Relaxed crystal structures

K2BeO2 (P21/c), relaxed in r2SCAN:
{"group": "P2_1/c", "cell": {"a": 5.499, "b": 10.524, "c": 5.629, "beta": 103.65}, "sites": [["K", "4e", 0.867, 0.3406, 0.877], ["K", "4e", 0.4224, 0.3709, 0.213], ["Be", "4e", 0.1624, 0.0475, 0.0851], ["O", "4e", 0.9543, 0.0824, 0.8434], ["O", "4e", 0.3887, 0.1178, 0.2156]]}

Li2BaO2 (Pnma), relaxed in r2SCAN:
{"group": "Pnma", "cell": {"a": 8.045, "b": 3.493, "c": 8.91}, "sites": [["Ba", "4c", 0.2453, 0.25, 0.3149], ["Li", "4c", 0.0487, 0.25, 0.5917], ["Li", "4c", 0.0922, 0.25, 0.0434], ["O", "4c", 0.4911, 0.25, 0.6565], ["O", "4c", 0.3459, 0.25, 0.0305]]}

Li2BaO2 (I4/mcm), relaxed in r2SCAN:
{"group": "I4/mcm", "cell": {"a": 6.208, "c": 7.233}, "sites": [["Ba", "4a", 0, 0, 0.25], ["Li", "8h", 0.3828, 0.8828, 0], ["O", "8h", 0.1771, 0.6771, 0]]}

Li2SrO2 (P-3m1), relaxed in r2SCAN:
{"group": "P-3m1", "cell": {"a": 3.494, "c": 16.879}, "sites": [["Sr", "1a", 0, 0, 0], ["Sr", "2d", "1/3", "2/3", 0.8185], ["O", "2d", "1/3", "2/3", 0.0907], ["O", "2c", 0, 0, 0.2715], ["O", "2d", "1/3", "2/3", 0.4246], ["Li", "2d", "1/3", "2/3", 0.3127], ["Li", "2c", 0, 0, 0.386], ["Li", "2d", "1/3", "2/3", 0.538]]}

Li2SrO2 (P-3m1), relaxed in r2SCAN:
{"group": "P-3m1", "cell": {"a": 3.494, "c": 50.55}, "sites": [["Sr", "1a", 0, 0, 0], ["Sr", "2d", "1/3", "2/3", 0.9394], ["Sr", "2d", "1/3", "2/3", 0.1212], ["Sr", "2c", 0, 0, 0.1818], ["Sr", "2d", "1/3", "2/3", 0.7576], ["O", "2d", "1/3", "2/3", 0.0303], ["O", "2c", 0, 0, 0.0909], ["O", "2d", "1/3", "2/3", 0.8485], ["O", "2d", "1/3", "2/3", 0.2121], ["O", "2c", 0, 0, 0.2725], ["O", "2d", "1/3", "2/3", 0.3236], ["O", "2d", "1/3", "2/3", 0.626], ["O", "2c", 0, 0, 0.4244], ["O", "2d", "1/3", "2/3", 0.4748], ["Li", "2d", "1/3", "2/3", 0.2863], ["Li", "2c", 0, 0, 0.3107], ["Li", "2d", "1/3", "2/3", 0.6639], ["Li", "2d", "1/3", "2/3", 0.3615], ["Li", "2c", 0, 0, 0.3865], ["Li", "2d", "1/3", "2/3", 0.5881], ["Li", "2d", "1/3", "2/3", 0.4369], ["Li", "2c", 0, 0, 0.4623], ["Li", "2d", "1/3", "2/3", 0.5127]]}

Li2BaO2 (C2/m), relaxed in r2SCAN:
{"group": "C2/m", "cell": {"a": 13.03, "b": 3.807, "c": 5.908, "beta": 90.38}, "sites": [["Ba", "4i", 0.6264, 0, 0.5398], ["Li", "4i", 0.9292, 0, 0.8999], ["Li", "4i", 0.7786, 0, 0.104], ["O", "4i", 0.9347, 0, 0.218], ["O", "4i", 0.2115, 0, 0.2187]]}

Li2BaO2 (C2/c), relaxed in r2SCAN:
{"group": "I2/c", "cell": {"a": 6.071, "b": 6.365, "c": 7.202, "beta": 93.98}, "sites": [["Ba", "4e", 0, 0.0459, 0.25], ["Li", "8f", 0.3923, 0.8777, 0.0421], ["O", "8f", 0.1916, 0.6613, -0.0001]]}
